Relaxed structures from a DFT study of SiBr4 adsorbed on hydroxylated anatase TiO2(001), with 4.7 terminal OH per nm²

They can include metastable forms and reference structures, such as a clean host or a free molecule. Learned potentials proposed many of the starting structures, and made any amorphous part.

A slab (Br4H12O78SiTi36), relaxed in r2SCAN+rVV10 with the first 63 atoms held:
131
Lattice="11.3252 0 0 0 11.3252 0 0 0 33" pbc="T T F"
H 8.209 0.358 5
H 1.219 0.565 5.51
H 5.074 3.08 5.616
O 7.602 0.597 5.709
H 11.316 2.146 5.725
O 0.296 0.587 5.818
O 3.492 0.589 5.821
H 3.692 1.567 5.768
H 7.426 2.144 5.76
O 11.254 3.138 5.788
O 4.137 3.077 5.883
O 7.269 3.125 5.881
O 0.017 5.879 6.621
O 3.733 5.895 6.627
O 7.56 5.909 6.598
O 11.28 9.149 6.622
O 3.805 9.166 6.598
O 7.571 9.197 6.658
Ti 11.31 4.165 7.205
Ti 3.755 10.856 7.22
Ti 7.536 10.867 7.233
Ti 3.772 4.221 7.28
Ti 7.527 4.213 7.252
Ti 11.322 10.812 7.269
Ti -0.001 7.499 7.414
Ti 3.772 7.538 7.405
Ti 7.549 7.511 7.417
O 9.453 11.131 7.65
O 5.666 11.151 7.643
O 1.909 3.917 7.657
O 9.411 4.004 7.693
O 5.644 4.198 7.778
O 5.663 7.532 7.775
O 9.434 7.519 7.785
O 1.884 7.566 7.78
O 1.871 10.9 7.752
O 3.765 3.738 9.233
O 7.541 3.722 9.218
O 11.323 3.737 9.187
O 7.551 11.246 9.197
O 11.315 11.25 9.237
O 3.781 11.277 9.204
O 3.774 7.502 9.328
O 7.546 7.479 9.333
O 11.324 7.494 9.337
Ti 1.874 3.714 9.639
Ti 9.431 3.734 9.633
Ti 5.655 11.305 9.639
Ti 9.438 11.298 9.65
Ti 5.659 3.75 9.663
Ti 1.887 7.501 9.727
Ti 5.658 7.518 9.728
Ti 9.437 7.51 9.728
Ti 1.89 11.271 9.658
O 1.877 1.839 10.058
O 5.665 1.846 10.059
O 9.434 1.844 10.06
O 1.883 5.615 10.093
O 5.657 5.631 10.125
O 9.435 5.617 10.103
O 1.894 9.389 10.119
O 5.66 9.404 10.093
O 9.427 9.398 10.096
O 5.608 11.297 11.6
O 9.486 11.296 11.617
O 1.881 3.721 11.674
O 5.638 3.707 11.686
O 9.461 3.706 11.659
O 1.877 7.521 11.668
O 5.67 7.528 11.711
O 9.402 7.515 11.71
O 1.89 11.29 11.659
Ti 5.671 9.415 12.04
Ti 9.386 9.414 12.04
Ti 5.647 1.821 12.074
Ti 9.481 1.845 12.061
Ti 1.902 1.861 12.095
Ti 1.871 5.621 12.094
Ti 5.671 5.588 12.117
Ti 9.403 5.578 12.107
Ti 1.878 9.408 12.053
O 7.538 5.565 12.447
O 11.298 9.38 12.448
O 7.534 9.518 12.419
O 0.017 1.806 12.525
O 3.785 1.829 12.548
O 7.578 1.763 12.477
O 11.313 5.631 12.525
O 3.759 5.651 12.51
O 3.768 9.415 12.456
O 5.72 1.476 14.024
O 1.879 6.04 13.991
O 1.866 9.39 14.013
O 5.679 9.587 13.999
O 9.381 9.579 14.015
O 1.894 1.721 14.081
O 9.436 1.708 14.059
O 9.441 5.558 14.09
O 5.601 5.676 14.109
Ti 11.292 9.402 14.337
Ti 7.581 1.77 14.411
O 7.566 7.576 14.393
Ti 7.525 9.322 14.401
Ti 3.769 9.456 14.364
Ti 0.049 1.434 14.503
Ti 3.805 1.44 14.525
O 7.185 3.645 14.492
Ti 7.576 5.753 14.543
Ti 11.319 6.041 14.498
Ti 3.764 6.106 14.467
H 6.272 3.687 14.821
O 3.864 7.787 15.087
O 11.176 7.752 15.072
O 0.014 11.095 15.085
O 3.715 11.081 15.176
O 7.583 11.298 15.396
O 3.985 2.579 15.844
O 0.31 5.03 15.926
O 3.379 5.037 15.927
O 11.278 2.491 16.003
H 3.759 3.553 15.961
H 0.184 4.041 16.012
H 2.437 5.058 16.181
O 7.563 5.641 16.331
H 10.51 2.34 16.582
H 7.582 4.901 16.949
Br 8.111 2.398 16.986
Br 7.156 8.862 16.969
Si 7.596 11.188 17.041
Br 9.536 10.913 18.101
Br 5.778 0.343 18.207

A slab (Br4H12O78SiTi36), relaxed in r2SCAN+rVV10 with the first 63 atoms held:
131
Lattice="11.3252 0 0 0 11.3252 0 0 0 33" pbc="T T F"
H 8.209 0.358 5
H 1.219 0.565 5.51
H 5.074 3.08 5.616
O 7.602 0.597 5.709
H 11.316 2.146 5.725
O 0.296 0.587 5.818
O 3.492 0.589 5.821
H 3.692 1.567 5.768
H 7.426 2.144 5.76
O 11.254 3.138 5.788
O 4.137 3.077 5.883
O 7.269 3.125 5.881
O 0.017 5.879 6.621
O 3.733 5.895 6.627
O 7.56 5.909 6.598
O 11.28 9.149 6.622
O 3.805 9.166 6.598
O 7.571 9.197 6.658
Ti 11.31 4.165 7.205
Ti 3.755 10.856 7.22
Ti 7.536 10.867 7.233
Ti 3.772 4.221 7.28
Ti 7.527 4.213 7.252
Ti 11.322 10.812 7.269
Ti -0.001 7.499 7.414
Ti 3.772 7.538 7.405
Ti 7.549 7.511 7.417
O 9.453 11.131 7.65
O 5.666 11.151 7.643
O 1.909 3.917 7.657
O 9.411 4.004 7.693
O 5.644 4.198 7.778
O 5.663 7.532 7.775
O 9.434 7.519 7.785
O 1.884 7.566 7.78
O 1.871 10.9 7.752
O 3.765 3.738 9.233
O 7.541 3.722 9.218
O 11.323 3.737 9.187
O 7.551 11.246 9.197
O 11.315 11.25 9.237
O 3.781 11.277 9.204
O 3.774 7.502 9.328
O 7.546 7.479 9.333
O 11.324 7.494 9.337
Ti 1.874 3.714 9.639
Ti 9.431 3.734 9.633
Ti 5.655 11.305 9.639
Ti 9.438 11.298 9.65
Ti 5.659 3.75 9.663
Ti 1.887 7.501 9.727
Ti 5.658 7.518 9.728
Ti 9.437 7.51 9.728
Ti 1.89 11.271 9.658
O 1.877 1.839 10.058
O 5.665 1.846 10.059
O 9.434 1.844 10.06
O 1.883 5.615 10.093
O 5.657 5.631 10.125
O 9.435 5.617 10.103
O 1.894 9.389 10.119
O 5.66 9.404 10.093
O 9.427 9.398 10.096
O 5.607 11.297 11.6
O 9.486 11.296 11.617
O 1.881 3.72 11.674
O 5.636 3.707 11.686
O 9.462 3.706 11.659
O 1.876 7.52 11.668
O 5.671 7.528 11.711
O 9.401 7.514 11.71
O 1.889 11.29 11.66
Ti 5.671 9.415 12.04
Ti 9.385 9.414 12.04
Ti 5.646 1.821 12.074
Ti 9.481 1.845 12.061
Ti 1.901 1.861 12.095
Ti 1.87 5.621 12.094
Ti 5.669 5.587 12.117
Ti 9.402 5.578 12.107
Ti 1.877 9.408 12.053
O 7.538 5.563 12.448
O 11.297 9.38 12.448
O 7.533 9.519 12.418
O 0.016 1.806 12.526
O 3.784 1.829 12.548
O 7.577 1.766 12.478
O 11.313 5.631 12.525
O 3.759 5.652 12.51
O 3.768 9.414 12.456
O 5.718 1.475 14.023
O 1.879 6.04 13.991
O 1.866 9.39 14.013
O 5.678 9.587 14
O 9.381 9.58 14.015
O 1.893 1.722 14.082
O 9.435 1.707 14.059
O 9.441 5.559 14.09
O 5.601 5.678 14.109
Ti 11.291 9.403 14.337
Ti 7.58 1.771 14.41
O 7.565 7.576 14.391
Ti 7.525 9.323 14.402
Ti 3.769 9.455 14.364
Ti 0.048 1.434 14.504
Ti 3.804 1.439 14.526
O 7.184 3.646 14.494
Ti 7.576 5.754 14.543
Ti 11.318 6.042 14.498
Ti 3.764 6.107 14.467
H 6.277 3.688 14.838
O 3.863 7.788 15.087
O 11.176 7.753 15.073
O 0.014 11.095 15.085
O 3.714 11.081 15.176
O 7.583 11.299 15.396
O 3.984 2.578 15.846
O 0.308 5.03 15.926
O 3.381 5.036 15.926
O 11.272 2.492 16.003
H 3.759 3.551 15.963
H 0.18 4.042 16.014
H 2.44 5.055 16.18
O 7.565 5.644 16.331
H 10.499 2.345 16.577
Br 8.104 2.4 16.988
H 7.591 4.909 16.954
Br 7.164 8.863 16.968
Si 7.597 11.192 17.041
Br 9.539 10.919 18.101
Br 5.778 0.337 18.211

A slab (Br4H12O78SiTi36), relaxed in r2SCAN+rVV10 with the first 63 atoms held:
131
Lattice="11.3252 0 0 0 11.3252 0 0 0 33" pbc="T T F"
H 8.209 0.358 5
H 1.219 0.565 5.51
H 5.074 3.08 5.616
O 7.602 0.597 5.709
H 11.316 2.146 5.725
O 0.296 0.587 5.818
O 3.492 0.589 5.821
H 3.692 1.567 5.768
H 7.426 2.144 5.76
O 11.254 3.138 5.788
O 4.137 3.077 5.883
O 7.269 3.125 5.881
O 0.017 5.879 6.621
O 3.733 5.895 6.627
O 7.56 5.909 6.598
O 11.28 9.149 6.622
O 3.805 9.166 6.598
O 7.571 9.197 6.658
Ti 11.31 4.165 7.205
Ti 3.755 10.856 7.22
Ti 7.536 10.867 7.233
Ti 3.772 4.221 7.28
Ti 7.527 4.213 7.252
Ti 11.322 10.812 7.269
Ti -0.001 7.499 7.414
Ti 3.772 7.538 7.405
Ti 7.549 7.511 7.417
O 9.453 11.131 7.65
O 5.666 11.151 7.643
O 1.909 3.917 7.657
O 9.411 4.004 7.693
O 5.644 4.198 7.778
O 5.663 7.532 7.775
O 9.434 7.519 7.785
O 1.884 7.566 7.78
O 1.871 10.9 7.752
O 3.765 3.738 9.233
O 7.541 3.722 9.218
O 11.323 3.737 9.187
O 7.551 11.246 9.197
O 11.315 11.25 9.237
O 3.781 11.277 9.204
O 3.774 7.502 9.328
O 7.546 7.479 9.333
O 11.324 7.494 9.337
Ti 1.874 3.714 9.639
Ti 9.431 3.734 9.633
Ti 5.655 11.305 9.639
Ti 9.438 11.298 9.65
Ti 5.659 3.75 9.663
Ti 1.887 7.501 9.727
Ti 5.658 7.518 9.728
Ti 9.437 7.51 9.728
Ti 1.89 11.271 9.658
O 1.877 1.839 10.058
O 5.665 1.846 10.059
O 9.434 1.844 10.06
O 1.883 5.615 10.093
O 5.657 5.631 10.125
O 9.435 5.617 10.103
O 1.894 9.389 10.119
O 5.66 9.404 10.093
O 9.427 9.398 10.096
O 5.645 11.286 11.605
O 9.44 11.296 11.639
O 1.875 3.721 11.671
O 5.667 3.722 11.694
O 9.427 3.724 11.678
O 1.885 7.511 11.674
O 5.661 7.518 11.699
O 9.427 7.508 11.686
O 1.883 11.294 11.655
Ti 1.884 9.412 12.04
Ti 5.656 9.409 12.032
Ti 9.427 9.414 12.029
Ti 5.652 1.828 12.08
Ti 1.887 1.859 12.104
Ti 9.431 1.867 12.096
Ti 1.883 5.609 12.096
Ti 5.669 5.588 12.124
Ti 9.433 5.602 12.126
O 3.769 9.412 12.438
O 7.542 9.415 12.426
O 11.32 9.385 12.427
O 3.764 1.842 12.532
O 7.551 1.811 12.508
O 11.315 1.816 12.545
O 3.78 5.619 12.528
O 11.323 5.593 12.537
O 7.541 5.618 12.576
O 5.667 1.426 13.974
O 1.898 6.007 13.994
O 1.877 9.44 13.995
O 9.431 9.411 13.973
O 5.659 9.473 13.984
O 1.885 1.701 14.087
O 9.411 1.721 14.093
O 5.633 5.786 14.117
O 9.452 5.871 14.067
Ti 11.314 9.403 14.34
Ti 3.77 9.434 14.358
Ti 7.544 9.407 14.35
Ti 0.002 1.441 14.511
Ti 3.788 1.415 14.515
Ti 7.541 1.392 14.474
Ti 0.013 6.08 14.507
Ti 3.773 6.097 14.482
Ti 7.557 6.057 14.559
O 0.001 7.783 15.126
O 3.798 7.778 15.114
O 7.526 7.774 15.13
O 7.597 11.058 15.137
O 11.276 11.1 15.085
O 3.732 11.061 15.172
O 4.083 2.499 15.892
O 7.162 2.52 15.883
O 0.229 5.031 15.915
O 3.434 4.976 15.911
O 11.318 2.489 16.029
H 3.863 3.475 15.965
H 0.104 4.045 16.025
H 7.531 4.069 16.046
O 7.621 5.059 16.002
H 6.214 2.525 16.119
H 2.502 4.982 16.192
H 10.826 2.164 16.799
Br 9.483 8.915 17.665
Br 9.121 1.093 18.237
Br 1.075 10.938 18.29
Si 10.286 10.619 18.782
Br 10.073 10.264 20.932

A slab (Br4H12O78SiTi36), relaxed in r2SCAN+rVV10 with the first 63 atoms held:
131
Lattice="11.3252 0 0 0 11.3252 0 0 0 33" pbc="T T F"
H 8.209 0.358 5
H 1.219 0.565 5.51
H 5.074 3.08 5.616
O 7.602 0.597 5.709
H 11.316 2.146 5.725
O 0.296 0.587 5.818
O 3.492 0.589 5.821
H 3.692 1.567 5.768
H 7.426 2.144 5.76
O 11.254 3.138 5.788
O 4.137 3.077 5.883
O 7.269 3.125 5.881
O 0.017 5.879 6.621
O 3.733 5.895 6.627
O 7.56 5.909 6.598
O 11.28 9.149 6.622
O 3.805 9.166 6.598
O 7.571 9.197 6.658
Ti 11.31 4.165 7.205
Ti 3.755 10.856 7.22
Ti 7.536 10.867 7.233
Ti 3.772 4.221 7.28
Ti 7.527 4.213 7.252
Ti 11.322 10.812 7.269
Ti -0.001 7.499 7.414
Ti 3.772 7.538 7.405
Ti 7.549 7.511 7.417
O 9.453 11.131 7.65
O 5.666 11.151 7.643
O 1.909 3.917 7.657
O 9.411 4.004 7.693
O 5.644 4.198 7.778
O 5.663 7.532 7.775
O 9.434 7.519 7.785
O 1.884 7.566 7.78
O 1.871 10.9 7.752
O 3.765 3.738 9.233
O 7.541 3.722 9.218
O 11.323 3.737 9.187
O 7.551 11.246 9.197
O 11.315 11.25 9.237
O 3.781 11.277 9.204
O 3.774 7.502 9.328
O 7.546 7.479 9.333
O 11.324 7.494 9.337
Ti 1.874 3.714 9.639
Ti 9.431 3.734 9.633
Ti 5.655 11.305 9.639
Ti 9.438 11.298 9.65
Ti 5.659 3.75 9.663
Ti 1.887 7.501 9.727
Ti 5.658 7.518 9.728
Ti 9.437 7.51 9.728
Ti 1.89 11.271 9.658
O 1.877 1.839 10.058
O 5.665 1.846 10.059
O 9.434 1.844 10.06
O 1.883 5.615 10.093
O 5.657 5.631 10.125
O 9.435 5.617 10.103
O 1.894 9.389 10.119
O 5.66 9.404 10.093
O 9.427 9.398 10.096
O 5.646 11.287 11.606
O 9.434 11.293 11.637
O 1.863 3.722 11.67
O 5.672 3.721 11.692
O 9.433 3.723 11.68
O 1.886 7.512 11.668
O 5.657 7.516 11.701
O 9.433 7.508 11.687
O 1.887 11.294 11.66
Ti 1.886 9.414 12.041
Ti 5.657 9.409 12.031
Ti 9.428 9.413 12.031
Ti 5.652 1.828 12.081
Ti 1.883 1.865 12.104
Ti 9.428 1.863 12.096
Ti 1.88 5.615 12.094
Ti 5.67 5.586 12.125
Ti 9.438 5.601 12.125
O 3.77 9.408 12.439
O 7.543 9.401 12.428
O 11.321 9.385 12.429
O 7.551 1.81 12.508
O 11.312 1.799 12.546
O 3.76 1.851 12.529
O -0.001 5.596 12.54
O 3.777 5.606 12.526
O 7.545 5.619 12.573
O 5.666 1.438 13.976
O 1.894 6.058 13.982
O 1.879 9.403 13.995
O 9.432 9.423 13.977
O 5.66 9.493 13.979
O 1.874 1.75 14.094
O 9.412 1.706 14.094
O 5.636 5.762 14.114
O 9.458 5.87 14.067
Ti 11.319 9.402 14.343
Ti 3.775 9.433 14.356
Ti 7.541 9.395 14.352
Ti 0.002 1.44 14.514
Ti 3.782 1.439 14.511
Ti 7.539 1.381 14.476
Ti 0.014 6.097 14.509
Ti 3.773 6.087 14.475
Ti 7.56 6.042 14.553
O 3.837 7.768 15.094
O 7.522 7.76 15.121
O 3.695 11.082 15.124
O 7.598 11.05 15.141
O 11.307 11.099 15.093
O 11.299 7.796 15.156
O 4.092 2.492 15.912
O 7.185 2.486 15.908
O 0.265 5.026 15.897
O 3.383 4.957 15.88
O 11.274 2.489 16.042
H 3.853 3.462 15.984
H 0.107 4.046 16.015
H 7.549 4.027 16.028
O 7.632 5.019 15.98
H 2.446 4.969 16.145
H 6.242 2.493 16.159
H 10.759 2.199 16.803
Br 5.483 9.953 17.654
Br 5.609 6.431 18.122
Br 2.416 8.118 18.107
Si 4.536 8.249 18.682
Br 4.663 8.568 20.85
